Relaxed structures from a DFT study of the etch step XeF2(g) → F (on 1 Si) + XeF (on 1 Si) (XeF2 breaking its Xe-F bond) on bare CoSi2(111), ending in a Si-Co-Si trilayer

They can include metastable forms and reference structures, such as a clean host or a free molecule. Learned potentials proposed many of the starting structures, and made any amorphous part.

A slab (27 Co and 54 Si atoms), relaxed in r2SCAN+rVV10 with the first 27 atoms held:
81
Lattice="11.2586 0 0 -5.6293 9.7502 0 0 0 27.5" pbc="T T F"
Si 0 0 6
Si 3.753 0 6
Si 7.506 0 6
Si -1.876 3.25 6
Si 1.876 3.25 6
Si 5.629 3.25 6
Si -3.753 6.5 6
Si 0 6.5 6
Si 3.753 6.5 6
Co 0 2.167 6.766
Co 3.753 2.167 6.766
Co 7.506 2.167 6.766
Co -1.876 5.417 6.766
Co 1.876 5.417 6.766
Co 5.629 5.417 6.766
Co -3.753 8.667 6.766
Co 0 8.667 6.766
Co 3.753 8.667 6.766
Si 1.876 1.083 7.532
Si 5.629 1.083 7.532
Si 9.382 1.083 7.532
Si 0 4.333 7.532
Si 3.753 4.333 7.532
Si 7.506 4.333 7.532
Si -1.876 7.583 7.532
Si 1.876 7.583 7.532
Si 5.629 7.583 7.532
Si 0.005 2.163 9.042
Si 3.759 2.163 9.042
Si 7.511 2.163 9.041
Si -1.872 5.414 9.042
Si 1.882 5.413 9.043
Si 5.635 5.413 9.041
Si -3.748 8.663 9.041
Si 0.005 8.664 9.042
Si 3.759 8.664 9.042
Co 1.882 1.08 9.844
Co 5.634 1.08 9.845
Co 9.387 1.08 9.844
Co 0.005 4.33 9.844
Co 3.759 4.33 9.844
Co 7.51 4.33 9.844
Co -1.872 7.581 9.844
Co 1.882 7.581 9.844
Co 5.635 7.58 9.844
Si -1.872 3.247 10.635
Si 1.881 3.247 10.631
Si 5.634 3.247 10.637
Si -3.749 6.497 10.637
Si 0.005 6.498 10.633
Si 3.758 6.497 10.634
Si -5.625 9.747 10.634
Si -1.871 9.747 10.635
Si 1.881 9.747 10.635
Si 1.887 1.077 12.139
Si 5.64 1.077 12.139
Si 9.392 1.077 12.139
Si 0.01 4.327 12.139
Si 3.764 4.327 12.14
Si 7.516 4.327 12.138
Si -1.867 7.576 12.139
Si 1.887 7.577 12.139
Si 5.64 7.576 12.139
Co -1.867 3.245 12.931
Co 1.885 3.244 12.926
Co 5.639 3.245 12.933
Co -3.744 6.493 12.932
Co 0.009 6.494 12.928
Co 3.762 6.494 12.929
Co -5.62 9.745 12.93
Co -1.868 9.744 12.93
Co 1.886 9.744 12.931
Si 0.005 2.162 13.585
Si 3.76 2.163 13.586
Si 7.512 2.162 13.588
Si -1.871 5.413 13.588
Si 1.883 5.414 13.585
Si 5.634 5.414 13.589
Si -3.748 8.661 13.587
Si 0.007 8.663 13.586
Si 3.76 8.663 13.587
